Relaxed crystal structures

Ta2Ni3Si (P63/mmc), no spin, relaxed in r2SCAN:
{"group": "P6_3/mmc", "cell": {"a": 4.814, "c": 7.619}, "sites": [["Ta", "4f", "1/3", "2/3", 0.0578], ["Si", "2a", 0, 0, 0], ["Ni", "6h", 0.831, 0.662, 0.25]]}

Nb2Co3Ni (P63/mmc), relaxed in r2SCAN:
{"group": "P6_3/mmc", "cell": {"a": 4.727, "c": 8.08}, "sites": [["Nb", "4f", "1/3", "2/3", 0.0665], ["Ni", "2a", 0, 0, 0], ["Co", "6h", 0.8308, 0.6616, 0.25]]}

Nb2Co3Ni (P63/mmc), no spin, relaxed in r2SCAN:
{"group": "P6_3/mmc", "cell": {"a": 4.744, "c": 7.671}, "sites": [["Nb", "4f", "1/3", "2/3", 0.0629], ["Ni", "2a", 0, 0, 0], ["Co", "6h", 0.8324, 0.6648, 0.25]]}

V2Ni3Ge (P63/mmc), relaxed in r2SCAN:
{"group": "P6_3/mmc", "cell": {"a": 4.76, "c": 7.41}, "sites": [["V", "4f", "1/3", "2/3", 0.0692], ["Ge", "2a", 0, 0, 0], ["Ni", "6h", 0.8279, 0.6558, 0.25]]}
